Relaxed structures from a DFT study of these cases:
- an O vacancy with added H and F near the interface of amorphous HfO2 on amorphous In2O3
- an O vacancy near the interface of amorphous HfO2 on amorphous In2O3

They can include metastable forms and reference structures, such as a clean host or a free molecule. Learned potentials proposed many of the starting structures, and made any amorphous part.

A periodic cell (FHHf40In52O157, charge +2), relaxed in r2SCAN:
251
Lattice="11 0 0 0 11 0 0 0 26.2338" pbc="T T T"
Hf 7.718 8.135 0.213
Hf 5.575 5.487 0.303
O 9.524 7.167 0.28
O 5.825 9.48 0.259
O 10.958 4.576 0.392
O 3.876 6.444 0.5
O 1.036 0.846 0.571
In 1.791 5.679 0.552
In 9.818 0.235 0.667
O 7.707 0.891 0.76
O 2.688 3.682 0.984
O 2.763 9.693 1.115
In 5.695 0.36 1.391
In 0.724 2.913 1.403
In 4.279 8.295 1.358
O 3.752 1.289 1.587
O 6.472 7.181 1.591
O 8.656 9.376 1.641
O 9.871 2.006 1.92
In 10.734 8.336 1.871
In 7.888 2.882 2.034
O 1.514 7.236 2.045
O 5.566 4.618 2.084
In 2.092 0.171 2.453
O 6.069 2.031 2.649
In 4.173 3.088 2.677
O 0.945 4.741 2.881
O 0.183 10.183 3.042
O 8.165 4.715 3.15
O 5.586 10.201 3.233
O 1.316 1.965 3.301
In 7.479 9.277 3.305
In 6.309 6.054 3.437
O 4.286 7.483 3.365
In 10.108 5.382 3.576
In 2.356 6.448 3.745
O 10.012 7.487 3.703
In 10.246 1.497 3.967
O 8.212 2.026 4.09
O 3.476 4.546 4.13
O 7.111 7.659 4.441
O 2.646 10.594 4.511
In 6.299 0.987 4.594
O 4.301 2.041 4.645
In 1.57 3.615 4.626
In 4.218 9.081 4.803
O 10.396 3.487 4.876
O 7.877 10.479 4.942
In 0.753 9.599 5.009
O 2.224 8.07 5.202
In 8.12 3.758 5.302
O 6.306 5.115 5.39
O 1.277 5.617 5.517
In 8.885 7.594 5.574
O 10.703 0.499 5.717
O 9.175 5.572 5.656
In 4.744 3.751 5.811
In 3.182 0.904 6.142
O 5.07 10.725 6.135
O 6.657 2.487 6.212
O 1.826 2.617 6.446
O 10.326 8.904 6.453
O 4.564 7.965 6.619
In 8.974 10.582 6.67
In 10.752 4.877 6.841
In 2.587 6.769 6.913
O 7.545 7.951 7.144
O 4.099 5.242 7.202
In 5.947 6.396 7.166
O 4.198 2.369 7.471
In 0.313 1.65 7.564
O 1.874 10.964 7.649
O 9.789 3.176 7.666
In 5.673 9.438 7.824
In 6.033 1.498 7.939
O 1.47 5.059 8.123
O 7.393 10.845 8.082
O 10.103 0.146 8.414
O 1.548 7.744 8.42
In 2.913 3.665 8.486
O 9.792 6.038 8.456
O 7.183 5.228 8.609
In 0.422 9.444 8.566
O 4.707 0.01 9.041
In 8.171 7.287 9.056
O 5.908 7.772 9.074
O 1.496 2.211 9.386
In 8.986 4.016 9.43
In 2.7 0.429 9.645
In 0.576 6.243 9.557
O 9.622 8.822 9.635
O 6.53 2.377 9.738
In 8.632 10.93 9.982
O 4.039 4.278 10.079
In 6.059 4.428 10.184
O 1.409 10.007 10.438
O 9.384 1.974 10.613
O 10.649 4.621 10.573
In 5.549 0.885 10.945
O 6.695 10.098 10.898
In 5.667 8.077 11.117
In 0.401 2.742 11.169
O 7.87 7.401 11.168
O 3.57 7.46 11.217
O 7.877 4.373 11.335
O 3.58 1.257 11.405
O 0.569 7.12 11.431
O 5.701 5.944 11.681
In 9.72 8.265 11.742
In 3.642 5.428 11.805
In 2.027 8.642 11.885
O 1.904 4.277 11.966
O 9.128 10.314 11.97
In 8.348 2.655 12.436
O 6.773 1.294 12.548
In 0.12 5.42 12.731
In 7.544 5.985 12.767
O 0.942 1.473 12.85
O 10.264 3.575 13.027
In 2.982 2.443 13.069
O 5.913 8.726 13.162
In 7.281 10.343 13.154
O 4.465 3.915 13.256
O 9.444 6.792 13.333
O 0.251 8.978 13.285
In 10.452 10.896 13.437
O 3.232 9.163 13.507
O 9.232 1.498 14.05
F 3.6 6.401 14.056
O 7.304 3.576 14.27
O 1.636 3.758 14.465
O 3.653 1.106 14.629
O 6.35 6.152 14.561
O 0.688 6.312 14.618
O 8.845 9.382 14.576
Hf 0.117 2.528 14.675
Hf 4.703 8.217 14.653
In 2.305 10.442 14.823
Hf 5.484 4.228 14.919
O 6.905 0.329 15.142
Hf 10.484 7.974 15.056
O 0.508 0.419 15.237
Hf 2.253 5.377 15.501
Hf 7.98 2.153 15.648
O 9.713 3.534 15.735
O 1.366 8.64 15.681
O 6.366 8.506 15.798
O 3.657 3.961 16.014
O 3.989 9.714 15.992
Hf 4.955 0.627 16.177
O 9.159 6.448 16.172
O 5.935 2.576 16.282
Hf 8.088 10.005 16.443
Hf 7.184 6.826 16.496
O 3.551 7.031 16.47
O 9.163 0.762 16.612
O 0.915 2.368 16.681
O 5.745 5.347 16.804
O 10.052 9.206 16.821
H 4.144 6.51 17.044
Hf 9.411 4.691 17.312
O 1.628 5.027 17.318
Hf 0.101 0.72 17.456
O 8.065 3.18 17.531
Hf 2.228 8.475 17.464
O 6.281 10.713 17.479
O 3.651 1.136 17.611
Hf 2.602 3.072 17.675
O 7.846 8.323 17.784
O 1.525 10.329 17.879
Hf 6.3 3.946 18.092
O 0.65 7.447 18.143
O 7.701 5.59 18.28
O 4.443 3.376 18.582
O 10.605 4.43 18.826
Hf 9.901 8.601 18.811
O 8.524 10.333 18.803
O 1.523 1.617 19.004
O 10.088 1.546 19.057
Hf 6.586 9.664 19.121
O 3.229 9.042 19.192
O 5.842 7.818 19.35
Hf 2.963 0.129 19.408
Hf 1.19 5.795 19.404
O 3.127 6.325 19.433
O 2.157 3.882 19.603
O 9.085 7.178 19.917
O 4.999 10.717 19.919
O 6.152 4.449 20.117
Hf 0.253 2.892 20.155
Hf 7.168 6.394 20.24
O 10.535 9.872 20.23
Hf 8.952 0.572 20.436
Hf 4.034 7.634 20.504
O 7.223 1.782 20.591
Hf 4.122 3.61 20.552
O 0.538 7.375 20.663
O 3.677 1.664 20.808
O 7.221 10.219 21.046
O 0.316 4.872 21.194
O 1.957 10.708 21.217
O 8.456 5.107 21.291
O 9.597 2.455 21.361
O 5.488 6.638 21.499
Hf 5.662 0.744 21.567
Hf 0.863 9.065 21.732
Hf 7.479 3.464 21.847
Hf 9.923 6.498 21.858
O 1.112 2.432 21.993
O 3.221 4.716 21.952
O 7.809 7.567 21.99
O 2.801 8.024 22.038
O 5.396 2.817 22.16
O 9.35 0.088 22.374
O 10.025 8.494 22.633
O 4.27 10.895 22.731
Hf 2.49 1.032 22.826
Hf 8.064 9.531 22.885
Hf 1.343 4.409 23.029
O 6.472 4.77 23.186
O 0.661 6.424 23.214
Hf 10.244 1.746 23.308
Hf 6.5 6.79 23.387
O 6.799 0.309 23.501
O 8.235 2.775 23.54
Hf 4.456 4.387 23.614
O 6.169 8.821 23.63
O 0.829 0.565 23.837
O 2.998 2.813 23.795
O 1.172 9.013 23.814
O 9.219 6.257 23.895
O 10.78 3.618 24.005
O 4.581 6.421 23.974
Hf 2.635 7.293 24.015
O 2.522 5.21 24.5
Hf 5.035 10.284 24.544
Hf 10.48 7.852 24.69
O 8.586 8.988 24.789
O 3.148 0.424 24.864
O 3.529 8.899 24.931
O 9.357 1.088 25.035
Hf 7.433 1.754 25.114
In 9.39 4.701 25.291
O 6.918 6.539 25.404
O 4.982 3.866 25.502
Hf 1.771 10.097 25.547
O 5.485 1.119 25.572
O 1.278 7.351 25.602
In 3.533 2.244 25.869
O 7.823 3.594 26.19
O 10.874 9.497 26.227

A periodic cell (FHHf40In52O157), relaxed in r2SCAN:
251
Lattice="11 0 0 0 11 0 0 0 26.2338" pbc="T T T"
O 9.523 7.135 0.247
Hf 7.711 8.126 0.222
O 5.84 9.471 0.213
Hf 5.539 5.517 0.307
O 10.984 4.563 0.371
O 3.851 6.481 0.492
O 1.037 0.844 0.552
In 1.782 5.693 0.629
In 9.828 0.226 0.68
O 7.725 0.833 0.732
O 2.699 3.684 0.969
O 2.783 9.709 1.086
In 5.715 0.352 1.377
In 0.731 2.908 1.397
In 4.3 8.315 1.42
O 3.771 1.293 1.576
O 6.43 7.195 1.577
O 8.661 9.326 1.644
O 9.854 2.013 1.915
In 10.731 8.339 1.89
In 7.899 2.959 2.059
O 5.586 4.61 2.064
O 1.535 7.288 2.056
In 2.102 0.174 2.446
O 6.111 2.019 2.62
In 4.2 3.087 2.676
O 0.987 4.78 2.855
O 8.245 4.882 2.858
O 0.175 10.205 3.004
O 5.559 10.165 3.173
O 1.316 1.977 3.275
In 7.463 9.291 3.315
In 6.447 5.994 3.426
O 4.275 7.491 3.386
In 10.116 5.364 3.573
O 10.083 7.489 3.737
In 2.368 6.479 3.767
In 10.224 1.536 3.964
O 8.212 2.207 4.142
O 3.513 4.544 4.123
O 7.143 7.649 4.43
O 2.636 10.616 4.487
In 6.322 1.036 4.597
O 4.338 2.04 4.636
In 1.614 3.625 4.606
In 4.205 9.092 4.808
O 10.463 3.516 4.855
O 7.908 10.577 4.871
In 0.738 9.616 4.99
O 2.218 8.104 5.224
O 6.399 5.056 5.395
O 1.346 5.625 5.527
O 9.2 5.567 5.637
In 8.919 7.594 5.575
O 10.676 0.517 5.698
In 8.239 3.671 5.66
In 4.78 3.749 5.813
In 3.186 0.901 6.135
O 5.065 10.704 6.121
O 6.656 2.432 6.293
O 1.828 2.627 6.437
O 10.329 8.928 6.471
O 4.571 7.944 6.617
In 8.944 10.58 6.664
In 10.811 4.936 6.832
In 2.628 6.797 6.932
In 5.977 6.384 7.131
O 7.551 7.954 7.127
O 4.126 5.229 7.206
In 0.295 1.666 7.524
O 4.191 2.351 7.473
O 9.678 3.225 7.542
O 1.859 10.975 7.64
In 5.65 9.42 7.827
In 6.002 1.461 7.999
O 1.48 5.071 8.146
O 7.378 10.812 8.109
O 10.089 0.181 8.402
O 9.807 6.064 8.444
O 1.571 7.766 8.443
In 2.92 3.663 8.47
In 0.414 9.462 8.537
O 7.204 5.209 8.606
In 8.17 7.309 9.048
O 5.923 7.753 9.077
O 4.681 10.983 9.075
O 1.464 2.23 9.368
In 8.982 4.045 9.413
In 2.671 0.443 9.637
In 0.582 6.272 9.563
O 9.619 8.84 9.637
O 6.5 2.365 9.791
In 8.625 10.94 9.974
O 4.031 4.27 10.086
In 6.056 4.431 10.18
O 1.367 10.034 10.45
O 9.376 1.996 10.608
O 10.641 4.638 10.568
In 5.515 0.877 10.984
O 6.657 10.088 10.951
In 5.656 8.085 11.114
In 0.392 2.751 11.156
O 7.87 7.41 11.173
O 3.561 7.469 11.223
O 3.541 1.257 11.426
O 7.869 4.387 11.358
O 0.57 7.129 11.452
O 5.687 5.95 11.687
In 9.72 8.274 11.733
In 3.628 5.433 11.79
In 2.024 8.666 11.867
O 1.892 4.277 11.985
O 9.111 10.32 11.977
In 8.329 2.655 12.427
O 6.755 1.294 12.584
In 0.104 5.426 12.728
In 7.536 6.003 12.762
O 0.923 1.483 12.861
O 10.251 3.582 13.04
In 2.968 2.455 13.07
O 5.909 8.697 13.194
In 7.266 10.33 13.152
O 4.451 3.926 13.274
O 9.441 6.808 13.346
O 0.241 8.992 13.303
In 10.458 10.917 13.406
O 3.225 9.167 13.512
O 9.22 1.498 14.055
F 3.588 6.401 14.072
O 7.291 3.567 14.292
O 1.629 3.752 14.483
O 3.642 1.107 14.643
O 6.352 6.143 14.575
O 0.675 6.306 14.634
O 8.814 9.358 14.597
Hf 0.101 2.53 14.675
Hf 4.683 8.21 14.66
In 2.287 10.444 14.816
Hf 5.478 4.226 14.925
Hf 10.472 7.978 15.049
O 6.892 0.319 15.159
O 0.491 0.416 15.241
Hf 2.242 5.373 15.503
Hf 7.965 2.143 15.649
O 9.702 3.529 15.746
O 1.36 8.636 15.682
O 6.327 8.494 15.834
O 3.649 3.956 16.027
O 3.959 9.71 16.011
Hf 4.943 0.619 16.181
O 9.151 6.443 16.184
O 5.921 2.567 16.296
Hf 8.082 10.001 16.448
Hf 7.171 6.82 16.5
O 3.544 7.021 16.483
O 9.153 0.757 16.617
O 0.908 2.361 16.688
O 5.729 5.345 16.817
O 10.056 9.216 16.828
H 4.143 6.501 17.049
Hf 9.4 4.688 17.316
O 1.621 5.023 17.323
Hf 0.094 0.708 17.45
O 8.055 3.173 17.536
Hf 2.232 8.479 17.456
O 6.269 10.706 17.49
O 3.647 1.129 17.621
Hf 2.597 3.065 17.674
O 7.851 8.317 17.784
O 1.524 10.327 17.883
Hf 6.29 3.937 18.094
O 0.655 7.445 18.143
O 7.691 5.583 18.283
O 4.438 3.363 18.586
O 10.6 4.426 18.825
Hf 9.905 8.594 18.809
O 8.521 10.326 18.802
O 10.085 1.54 19.05
O 1.519 1.606 19.01
Hf 6.585 9.652 19.122
O 3.225 9.031 19.197
O 5.839 7.804 19.344
Hf 2.961 0.119 19.414
Hf 1.19 5.789 19.401
O 3.129 6.313 19.442
O 2.154 3.875 19.598
O 9.084 7.168 19.908
O 4.997 10.699 19.927
O 6.145 4.441 20.117
Hf 0.253 2.885 20.151
Hf 7.165 6.385 20.244
O 10.536 9.866 20.227
Hf 8.954 0.564 20.432
Hf 4.034 7.624 20.512
O 7.222 1.77 20.578
Hf 4.122 3.594 20.555
O 0.536 7.37 20.659
O 3.669 1.651 20.808
O 7.226 10.207 21.038
O 0.318 4.868 21.185
O 1.953 10.695 21.217
O 9.598 2.447 21.349
O 8.459 5.093 21.278
O 5.49 6.635 21.501
Hf 5.669 0.727 21.576
Hf 0.865 9.054 21.739
Hf 7.479 3.45 21.84
O 3.224 4.708 21.939
Hf 9.919 6.489 21.857
O 1.114 2.43 21.986
O 7.812 7.556 21.978
O 2.796 8.007 22.041
O 5.398 2.8 22.153
O 9.35 0.081 22.367
O 10.024 8.489 22.628
O 4.265 10.883 22.722
Hf 2.497 1.029 22.825
Hf 8.061 9.525 22.884
Hf 1.338 4.404 23.029
O 6.474 4.76 23.164
O 0.647 6.413 23.211
Hf 10.242 1.744 23.308
Hf 6.523 6.776 23.398
O 6.796 0.284 23.48
O 8.224 2.726 23.51
Hf 4.454 4.388 23.614
O 6.161 8.805 23.602
O 0.832 0.557 23.822
O 3.002 2.809 23.786
O 1.169 8.999 23.815
O 9.195 6.252 23.874
O 10.759 3.626 23.988
O 4.599 6.417 23.985
Hf 2.637 7.283 24.033
O 2.537 5.203 24.469
Hf 5.04 10.269 24.544
Hf 10.478 7.847 24.693
O 8.57 8.969 24.78
O 3.154 0.428 24.853
O 3.524 8.904 24.904
O 9.38 1.077 25.029
Hf 7.451 1.745 25.13
In 9.391 4.74 25.325
O 6.928 6.512 25.408
O 4.987 3.878 25.494
Hf 1.774 10.102 25.546
O 5.495 1.119 25.553
O 1.271 7.317 25.596
In 3.548 2.245 25.869
O 7.853 3.553 26.158
O 10.873 9.483 26.209

A periodic cell (FHHf40In52O157, charge +2), relaxed in r2SCAN:
251
Lattice="11 0 0 0 11 0 0 0 26.2338" pbc="T T T"
Hf 7.721 8.146 0.206
Hf 5.576 5.49 0.3
O 9.525 7.181 0.282
O 5.827 9.49 0.261
O 10.958 4.58 0.388
In 1.792 5.682 0.528
O 3.878 6.447 0.511
O 1.038 0.851 0.576
In 9.82 0.244 0.658
O 7.708 0.9 0.756
O 2.685 3.686 0.99
O 2.76 9.685 1.124
In 5.696 0.368 1.387
In 0.721 2.921 1.408
In 4.29 8.301 1.357
O 3.747 1.288 1.589
O 6.474 7.199 1.599
O 8.654 9.385 1.642
O 9.871 2.011 1.919
In 10.723 8.339 1.869
In 7.887 2.884 2.024
O 1.489 7.219 2.043
O 5.565 4.624 2.085
In 2.088 0.17 2.454
O 6.064 2.039 2.646
In 4.168 3.092 2.669
O 0.927 4.729 2.891
O 0.176 10.185 3.051
O 8.162 4.715 3.156
O 5.583 10.202 3.231
O 1.308 1.96 3.312
In 7.472 9.266 3.299
In 6.301 6.059 3.436
O 4.278 7.482 3.368
In 10.103 5.394 3.584
In 2.349 6.442 3.736
O 9.99 7.498 3.712
In 10.241 1.489 3.963
O 8.207 2.014 4.08
O 3.464 4.542 4.126
O 7.086 7.663 4.455
O 2.638 10.586 4.515
In 6.293 0.979 4.582
O 4.291 2.033 4.638
In 1.558 3.612 4.63
In 4.213 9.073 4.808
O 10.381 3.48 4.896
O 7.868 10.467 4.944
In 0.741 9.591 5.013
O 2.215 8.063 5.201
In 8.112 3.755 5.283
O 6.299 5.112 5.389
O 1.257 5.615 5.514
In 8.862 7.597 5.585
O 10.687 0.497 5.724
O 9.161 5.576 5.665
In 4.74 3.744 5.796
In 3.176 0.895 6.136
O 5.064 10.714 6.134
O 6.655 2.48 6.2
O 1.817 2.621 6.46
O 10.309 8.903 6.466
O 4.55 7.957 6.637
In 8.956 10.585 6.672
In 10.734 4.869 6.842
In 2.567 6.763 6.909
O 4.077 5.234 7.18
In 5.931 6.383 7.165
O 7.521 7.941 7.163
O 4.195 2.358 7.456
In 0.295 1.64 7.562
O 1.853 10.955 7.639
O 9.784 3.172 7.688
In 5.662 9.426 7.831
In 6.029 1.492 7.922
O 1.449 5.066 8.124
O 7.381 10.839 8.092
O 10.084 0.137 8.426
In 2.879 3.645 8.437
O 1.52 7.739 8.413
O 9.756 6.025 8.484
O 7.155 5.236 8.621
In 0.392 9.435 8.567
O 4.687 0.004 9.025
In 8.134 7.285 9.086
O 5.905 7.79 9.122
O 1.479 2.2 9.381
In 8.992 4.033 9.443
In 2.673 0.408 9.632
In 0.546 6.252 9.559
O 6.499 2.377 9.729
O 9.598 8.808 9.674
O 4.026 4.292 10.012
In 8.621 10.929 10
In 6.049 4.42 10.196
O 1.378 9.997 10.432
O 9.354 1.977 10.623
O 10.684 4.603 10.582
In 5.505 0.886 10.907
O 6.688 10.152 10.926
In 0.385 2.715 11.167
O 7.831 7.389 11.213
O 3.557 7.533 11.163
In 5.673 8.091 11.171
O 7.874 4.391 11.335
O 3.536 1.206 11.405
O 0.583 7.093 11.449
In 3.558 5.517 11.633
O 5.636 5.886 11.736
In 9.691 8.264 11.78
In 1.993 8.662 11.907
O 1.986 4.236 11.993
O 9.069 10.332 12.008
In 8.35 2.68 12.441
O 6.647 1.419 12.574
O 0.903 1.453 12.84
In 0.146 5.418 12.772
In 7.528 5.97 12.819
H 5.491 2.619 13.025
O 10.277 3.581 13.021
In 2.909 2.397 13.08
O 4.82 3.337 13.209
O 5.883 8.76 13.178
In 7.212 10.398 13.169
O 9.447 6.773 13.35
O 0.217 8.981 13.258
In 10.389 10.883 13.5
O 3.192 9.023 13.574
O 9.193 1.531 14.043
F 3.834 5.724 13.961
O 7.309 3.694 14.298
O 1.658 3.733 14.455
O 3.632 1.047 14.622
O 0.742 6.331 14.63
O 6.332 6.252 14.596
O 8.871 9.4 14.607
Hf 0.121 2.545 14.693
Hf 4.708 8.203 14.772
In 2.29 10.429 14.809
Hf 5.459 4.322 14.968
O 6.901 0.353 15.133
Hf 10.474 7.98 15.088
O 0.5 0.457 15.23
Hf 2.321 5.416 15.542
Hf 7.98 2.197 15.655
O 9.713 3.568 15.73
O 1.253 8.76 15.67
O 6.389 8.563 15.838
O 3.671 3.901 15.982
O 3.977 9.726 16.044
O 3.424 7.109 16.109
Hf 4.96 0.654 16.184
O 9.158 6.476 16.194
O 5.947 2.601 16.272
Hf 7.184 6.856 16.545
Hf 8.099 10.032 16.474
O 9.159 0.798 16.601
O 0.906 2.375 16.697
O 5.81 5.315 16.8
O 10.048 9.254 16.873
Hf 9.41 4.706 17.325
Hf 2.326 8.452 17.334
O 1.706 5.016 17.355
Hf 0.112 0.699 17.457
O 8.082 3.184 17.549
O 6.288 10.75 17.493
O 3.676 1.15 17.623
Hf 2.605 3.056 17.685
O 7.859 8.34 17.807
O 1.574 10.332 17.833
Hf 6.317 3.944 18.118
O 0.72 7.44 18.086
O 7.716 5.599 18.308
O 4.449 3.402 18.576
O 10.628 4.443 18.811
Hf 9.977 8.595 18.837
O 8.534 10.349 18.813
O 1.525 1.597 19.002
O 10.094 1.554 19.053
O 3.226 8.995 19.134
Hf 6.602 9.669 19.126
O 5.86 7.819 19.35
Hf 2.957 0.094 19.38
Hf 1.229 5.805 19.381
O 3.171 6.252 19.524
O 2.155 3.857 19.616
O 9.083 7.201 19.928
O 4.981 10.674 19.93
Hf 0.258 2.898 20.145
O 6.156 4.461 20.135
O 10.566 9.906 20.228
Hf 7.172 6.41 20.255
Hf 8.952 0.59 20.431
Hf 4.115 3.628 20.545
Hf 4.046 7.648 20.491
O 7.216 1.794 20.582
O 0.523 7.413 20.604
O 3.7 1.667 20.785
O 7.218 10.231 21.049
O 0.325 4.893 21.182
O 1.981 10.704 21.21
O 8.463 5.117 21.3
O 9.596 2.471 21.356
Hf 5.646 0.754 21.549
O 5.493 6.66 21.511
Hf 0.879 9.072 21.728
Hf 7.476 3.476 21.847
Hf 9.933 6.509 21.845
O 1.114 2.438 21.987
O 3.22 4.711 21.971
O 7.814 7.577 22.004
O 2.804 8.036 22.028
O 5.393 2.828 22.167
O 9.348 0.101 22.37
O 10.033 8.507 22.626
O 4.274 10.91 22.736
Hf 2.491 1.04 22.821
Hf 8.066 9.544 22.884
Hf 1.345 4.422 23.018
O 6.476 4.779 23.193
O 0.684 6.451 23.183
Hf 10.247 1.757 23.3
Hf 6.492 6.803 23.39
O 6.803 0.319 23.508
O 8.237 2.788 23.541
Hf 4.46 4.383 23.615
O 6.173 8.831 23.641
O 0.83 0.573 23.827
O 2.999 2.813 23.802
O 1.18 9.025 23.811
O 9.247 6.268 23.897
O 10.783 3.63 23.996
O 4.578 6.42 23.983
Hf 2.638 7.3 24.004
O 2.51 5.217 24.506
Hf 5.037 10.297 24.544
Hf 10.482 7.867 24.683
O 8.594 9.003 24.788
O 3.145 0.424 24.867
O 3.534 8.902 24.933
O 9.361 1.101 25.031
Hf 7.433 1.756 25.104
In 9.391 4.701 25.283
O 6.921 6.547 25.408
O 4.975 3.871 25.51
Hf 1.777 10.093 25.549
O 5.482 1.13 25.574
O 1.28 7.365 25.594
In 3.524 2.245 25.87
O 7.819 3.605 26.189
O 10.877 9.506 26.229

A periodic cell (FHHf40In52O157, charge +2), relaxed in r2SCAN:
251
Lattice="11 0 0 0 11 0 0 0 26.2338" pbc="T T T"
O 10.878 9.502 0.003
Hf 7.723 8.137 0.215
Hf 5.589 5.479 0.31
O 9.529 7.172 0.288
O 5.828 9.479 0.271
O 10.958 4.579 0.406
In 1.8 5.675 0.536
O 3.888 6.431 0.519
O 1.043 0.848 0.58
In 9.821 0.237 0.666
O 7.711 0.894 0.765
O 2.692 3.679 0.998
O 2.763 9.685 1.126
In 5.702 0.357 1.397
In 0.729 2.914 1.41
In 4.284 8.291 1.353
O 3.757 1.283 1.599
O 6.487 7.182 1.606
O 8.659 9.378 1.65
O 9.876 2.006 1.925
In 10.735 8.334 1.872
In 7.892 2.878 2.034
O 1.507 7.221 2.047
O 5.58 4.611 2.094
In 2.096 0.166 2.457
O 6.075 2.027 2.658
In 4.18 3.085 2.681
O 0.948 4.732 2.898
O 0.187 10.181 3.055
O 8.175 4.706 3.164
O 5.594 10.199 3.246
O 1.32 1.958 3.312
In 7.48 9.261 3.308
In 6.317 6.047 3.443
O 4.289 7.477 3.366
In 10.115 5.383 3.581
In 2.363 6.439 3.74
O 10.01 7.488 3.713
In 10.254 1.487 3.966
O 8.219 2.01 4.095
O 3.485 4.537 4.139
O 7.104 7.653 4.457
O 2.654 10.586 4.518
In 6.309 0.976 4.594
In 1.575 3.609 4.634
O 4.313 2.029 4.654
In 4.224 9.07 4.802
O 10.4 3.478 4.894
In 0.758 9.591 5.015
O 7.875 10.457 4.96
O 2.23 8.063 5.205
In 8.136 3.746 5.306
O 6.319 5.098 5.399
O 1.287 5.613 5.523
In 8.885 7.594 5.581
O 10.702 0.495 5.723
O 9.181 5.572 5.668
In 4.756 3.736 5.814
In 3.191 0.892 6.145
O 5.079 10.711 6.146
O 6.676 2.469 6.226
O 1.842 2.612 6.456
O 10.326 8.902 6.468
O 4.573 7.94 6.622
In 8.973 10.585 6.68
In 10.761 4.885 6.845
In 2.598 6.759 6.913
O 4.109 5.225 7.208
In 5.96 6.371 7.174
O 7.543 7.932 7.158
O 4.213 2.348 7.48
In 0.312 1.65 7.554
O 1.863 10.952 7.64
O 9.796 3.183 7.676
In 5.674 9.409 7.816
In 6.043 1.471 7.938
O 1.48 5.051 8.125
O 7.394 10.816 8.119
O 10.102 0.153 8.418
O 1.55 7.735 8.415
In 2.921 3.652 8.48
O 9.803 6.053 8.481
O 7.19 5.208 8.624
In 0.412 9.43 8.553
O 4.675 10.964 9.028
In 8.171 7.299 9.076
O 5.925 7.779 9.105
O 1.494 2.204 9.379
In 9.017 4.062 9.423
In 2.664 0.41 9.636
In 0.609 6.231 9.574
O 9.618 8.844 9.655
O 6.51 2.297 9.781
In 8.65 10.92 10.004
O 4.054 4.243 10.075
In 6.073 4.371 10.19
O 1.39 9.986 10.433
O 10.678 4.605 10.571
O 9.395 1.942 10.654
In 5.463 0.811 10.896
O 6.67 10.116 10.992
In 5.634 8.039 11.148
In 0.431 2.747 11.171
O 3.551 7.429 11.219
O 7.893 7.431 11.185
O 7.902 4.351 11.324
O 3.537 1.228 11.418
O 0.595 7.107 11.44
O 5.735 5.91 11.655
In 3.687 5.397 11.814
In 9.759 8.27 11.759
In 2.03 8.64 11.894
O 1.935 4.269 11.956
O 9.079 10.319 12.017
In 8.449 2.682 12.45
O 6.703 1.286 12.567
In 7.598 5.999 12.733
In 0.214 5.436 12.798
O 0.943 1.489 12.863
O 10.294 3.616 13.042
In 2.96 2.472 13.092
O 4.546 3.82 13.209
O 5.863 8.597 13.188
In 7.255 10.165 13.204
H 6.274 1.757 13.299
O 9.508 6.78 13.334
O 0.241 9.002 13.258
O 3.206 9.182 13.525
In 10.444 10.909 13.462
F 3.787 6.281 13.991
O 9.244 1.509 14.055
O 7.223 3.326 14.203
O 1.649 3.807 14.466
O 3.707 1.112 14.607
O 6.592 5.966 14.568
O 8.834 9.328 14.599
Hf 0.14 2.581 14.698
O 0.786 6.362 14.658
Hf 4.564 8.22 14.772
In 2.289 10.513 14.806
Hf 5.511 4.19 14.918
O 6.898 0.292 15.097
Hf 10.498 7.967 15.09
O 0.506 0.49 15.246
Hf 2.372 5.455 15.585
Hf 8.01 2.121 15.706
O 9.667 3.539 15.73
O 1.267 8.805 15.669
O 6.303 8.441 15.789
O 3.677 3.925 15.991
O 3.928 9.764 16.046
Hf 4.955 0.637 16.212
O 9.196 6.446 16.212
O 5.957 2.547 16.319
O 3.413 7.154 16.257
Hf 7.177 6.788 16.484
Hf 8.088 9.966 16.463
O 9.164 0.719 16.623
O 0.898 2.414 16.708
O 5.785 5.292 16.768
O 10.028 9.188 16.855
Hf 9.405 4.694 17.337
O 1.704 5.033 17.368
Hf 2.284 8.482 17.372
Hf 0.12 0.731 17.471
O 6.294 10.704 17.469
O 3.651 1.148 17.62
O 8.075 3.164 17.57
Hf 2.607 3.081 17.693
O 7.817 8.311 17.776
O 1.535 10.354 17.883
Hf 6.301 3.941 18.104
O 0.703 7.445 18.112
O 7.7 5.584 18.294
O 4.443 3.384 18.592
O 10.627 4.441 18.824
Hf 9.951 8.585 18.833
O 8.528 10.312 18.822
O 1.52 1.619 19.01
O 10.085 1.55 19.061
Hf 6.594 9.654 19.129
O 3.216 9.011 19.167
Hf 2.948 0.109 19.403
Hf 1.222 5.807 19.4
O 5.852 7.822 19.386
O 2.153 3.867 19.629
O 3.163 6.249 19.55
O 9.076 7.183 19.923
O 4.989 10.706 19.909
O 6.15 4.455 20.133
Hf 0.253 2.901 20.161
O 10.549 9.888 20.24
Hf 7.163 6.396 20.251
Hf 8.952 0.57 20.439
Hf 4.04 7.643 20.511
O 7.221 1.783 20.595
Hf 4.113 3.632 20.558
O 0.519 7.4 20.631
O 3.686 1.67 20.805
O 7.21 10.222 21.056
O 0.316 4.885 21.199
O 1.966 10.709 21.222
O 8.456 5.109 21.305
O 9.595 2.459 21.367
O 5.486 6.638 21.522
Hf 5.645 0.752 21.551
Hf 0.868 9.069 21.736
Hf 7.475 3.466 21.854
Hf 9.924 6.502 21.856
O 1.11 2.437 22.002
O 3.213 4.705 21.988
O 7.81 7.569 22.004
O 2.799 8.036 22.044
O 5.392 2.823 22.17
O 9.346 0.092 22.379
O 10.028 8.499 22.637
O 4.274 10.898 22.736
Hf 2.492 1.038 22.831
Hf 8.061 9.535 22.891
Hf 1.341 4.417 23.035
O 6.475 4.767 23.207
O 0.674 6.441 23.204
Hf 10.246 1.751 23.309
Hf 6.493 6.791 23.392
O 6.801 0.31 23.517
O 8.236 2.777 23.547
Hf 4.458 4.38 23.628
O 6.171 8.82 23.646
O 0.831 0.568 23.84
O 2.999 2.808 23.816
O 1.174 9.02 23.82
O 9.238 6.26 23.903
O 10.78 3.62 24.015
O 4.577 6.415 23.992
Hf 2.637 7.296 24.015
O 2.509 5.212 24.522
Hf 5.038 10.29 24.547
Hf 10.482 7.858 24.69
O 8.593 8.995 24.796
O 3.15 0.418 24.871
O 3.534 8.896 24.941
O 9.36 1.093 25.04
Hf 7.434 1.75 25.113
In 9.392 4.701 25.297
O 6.923 6.541 25.413
O 4.979 3.862 25.519
O 5.485 1.119 25.584
O 1.282 7.362 25.605
Hf 1.776 10.091 25.552
In 3.53 2.237 25.88
O 7.82 3.601 26.198
